Relaxed surfaces of Mg3InSb5Se6S6 (Cm)

Miller indices refer to the conventional cell with roughly a = 12.6 Å, b = 11.6 Å, c = 8.0 Å, beta = 103.2°. A slab's termination, or an adsorbate's site, needn't be the most stable one. Unless it was free, the lattice is the bulk crystal's, which may come from another functional.

A (001) slab (2 In, 6 Mg, 12 S, 10 Sb and 12 Se atoms), relaxed in r2SCAN with the first 13 atoms held:
42
Lattice="8.6184 0 0 -0.8028 8.5809 0 0 0 27.3003" pbc="T T F"
S 6.3 2.112 10.595
Sb 0.484 2.134 11.639
Sb 3.204 4.931 11.569
Sb 5.736 7.9 11.639
Se 3.087 2.355 12.316
Se 5.758 5.288 12.316
Se -0.326 8.147 12.403
Se 2.281 5.772 14.898
Se -0.226 2.709 14.952
Se 5.097 8.554 14.952
Sb 2.258 3.195 15.657
Sb 4.845 6.035 15.657
In 8.335 0.258 16.104
Se 4.698 1.089 7.196
Se 7.169 3.802 7.196
Se 1.017 6.923 7.153
Sb 0.999 4.352 7.892
Sb 3.575 7.181 7.892
In 7.097 1.385 8.39
S 1.083 1.463 9.279
S 3.893 4.304 9.302
S 6.46 7.366 9.279
Mg 3.862 1.759 9.734
Mg 6.424 4.572 9.734
Mg 0.395 7.49 9.775
S 0.343 4.935 10.188
S 2.934 7.78 10.188
S 2.313 0.34 17.009
S 7.692 6.246 17.009
S 5.12 3.186 17.069
Mg 5.115 0.624 17.53
Mg 7.671 3.43 17.53
Mg 1.649 6.348 17.549
S 1.571 3.81 17.954
S 4.169 6.662 17.954
S 7.545 0.977 18.33
Sb 1.754 0.992 19.349
Sb 4.483 3.767 19.349
Sb 6.992 6.742 19.349
Se 4.337 1.197 20.056
Se 7.028 4.151 20.056
Se 0.909 7.021 20.12

A (10-1) slab (3 In, 9 Mg, 18 S, 15 Sb and 18 Se atoms), relaxed in r2SCAN with the first 21 atoms held:
63
Lattice="11.6067 0 0 0 13.5229 0 0 0 24.8412" pbc="T T F"
Se 5.803 6.041 10.811
Se 1.851 5.901 10.975
Se 9.756 5.901 10.975
S 3.999 9.459 10.991
S 7.608 9.459 10.991
S 0 9.339 11.105
Sb 3.883 5.065 12.416
Sb 7.724 5.065 12.416
Sb 0 11.409 12.433
Sb 3.899 11.553 12.419
Sb 7.707 11.553 12.419
Mg 1.907 8.229 12.464
Mg 9.7 8.229 12.464
Mg 5.803 8.281 12.468
In 0 5.24 12.839
S 3.875 7.149 13.752
S 7.732 7.149 13.752
S 0 7.416 14.027
Se 1.984 10.483 13.988
Se 9.623 10.483 13.988
Se 5.803 10.575 14.03
Se 0 11.206 7.186
Se 3.959 11.038 7.342
Se 7.647 11.038 7.342
S 5.803 0.946 7.351
S 1.935 1.008 7.393
S 9.672 1.008 7.393
Sb 5.803 2.972 8.589
Sb 1.896 3.006 8.692
Sb 9.711 3.006 8.692
Mg 0 13.44 8.688
Mg 3.865 13.414 8.678
Mg 7.742 13.414 8.678
Sb 1.926 10.26 8.779
Sb 9.681 10.26 8.779
In 5.803 10.545 9.215
S 1.941 12.299 10.163
S 9.666 12.299 10.163
Se 3.874 2.297 10.288
Se 7.732 2.297 10.288
Se 0 2.215 10.384
S 5.803 12.716 10.41
Se 3.569 0.857 14.144
Se 8.038 0.857 14.144
Se 0 0.667 14.516
S 1.773 4.195 14.583
S 9.834 4.195 14.583
S 5.803 3.986 14.858
In 5.803 13.516 15.169
Sb 1.923 6.19 16.037
Sb 9.684 6.19 16.037
Sb 1.998 13.463 16.056
Sb 9.609 13.463 16.056
Mg 0 3.028 16.187
Sb 5.803 6.022 16.199
Mg 4.04 2.783 16.338
Mg 7.567 2.783 16.338
S 5.803 1.181 17.277
S 1.942 1.909 17.414
S 9.665 1.909 17.414
Se 3.818 5.091 17.684
Se 7.789 5.091 17.684
Se 0 5.311 17.656

A (101) slab (4 In, 12 Mg, 24 S, 20 Sb and 24 Se atoms), relaxed in r2SCAN with the first 42 atoms held:
84
Lattice="11.6067 0 0 0 16.3331 0 0 0 29.1706" pbc="T T F"
S 1.928 4.491 12.647
S 9.679 4.491 12.647
Se 1.984 0.177 12.713
Se 9.623 0.177 12.713
Se 5.803 0.181 12.814
Sb 0 1.982 12.834
Sb 3.899 2.061 12.957
Sb 7.707 2.061 12.957
S 5.803 4.367 13.01
Mg 3.897 6.129 13.027
Mg 7.71 6.129 13.027
Mg 0 6.149 13.076
Sb 3.883 10.353 13.199
Sb 7.724 10.353 13.199
Se 1.851 12.017 13.293
Se 9.756 12.017 13.293
Se 5.803 12.226 13.343
S 5.803 7.844 13.402
S 1.805 7.999 13.458
S 9.802 7.999 13.458
In 0 10.055 13.547
Se 3.82 5.79 15.728
Se 7.787 5.79 15.728
S 3.875 10.105 15.662
S 7.732 10.105 15.662
Se 0 5.794 15.829
Sb 5.803 7.595 15.849
Sb 1.904 7.674 15.971
Sb 9.703 7.674 15.971
S 0 9.981 16.025
Mg 1.907 11.743 16.042
Mg 9.7 11.743 16.042
Mg 5.803 11.762 16.09
Sb 1.921 15.967 16.214
Sb 9.686 15.967 16.214
Se 3.952 1.297 16.307
Se 7.654 1.297 16.307
Se 0 1.506 16.358
S 0 13.457 16.417
S 3.999 13.612 16.473
S 7.608 13.612 16.473
In 5.803 15.669 16.561
Se 2.237 1.656 6.926
Se 9.37 1.656 6.926
Sb 3.83 15.916 7.104
Sb 7.777 15.916 7.104
Se 5.803 1.303 7.183
In 0 0.593 7.428
S 0 15.297 9.155
S 3.844 15.361 9.43
S 7.763 15.361 9.43
Mg 5.803 0.581 10.05
Mg 1.878 0.431 10.101
Mg 9.728 0.431 10.101
Sb 1.922 4.819 10.208
Sb 9.684 4.819 10.208
Se 3.964 6.425 10.278
Se 7.643 6.425 10.278
S 0 2.231 10.378
Se 0 6.678 10.378
S 3.997 2.425 10.458
S 7.61 2.425 10.458
In 5.803 4.467 10.566
Se 2 11.4 18.718
Se 9.607 11.4 18.718
S 1.919 15.684 18.664
S 9.688 15.684 18.664
Se 5.803 11.423 18.82
Sb 0 13.186 18.842
Sb 3.888 13.283 18.942
Sb 7.719 13.283 18.942
Mg 0 1.134 19.048
Mg 3.882 1.097 19.049
Mg 7.725 1.097 19.049
S 5.803 15.639 19.044
S 1.951 2.809 19.422
S 5.803 2.809 19.418
S 9.656 2.809 19.422
Sb 1.924 2.517 21.771
Sb 5.803 2.514 21.765
Sb 9.682 2.517 21.771
Se 0 0.698 21.86
Se 3.854 0.724 21.905
Se 7.753 0.724 21.905
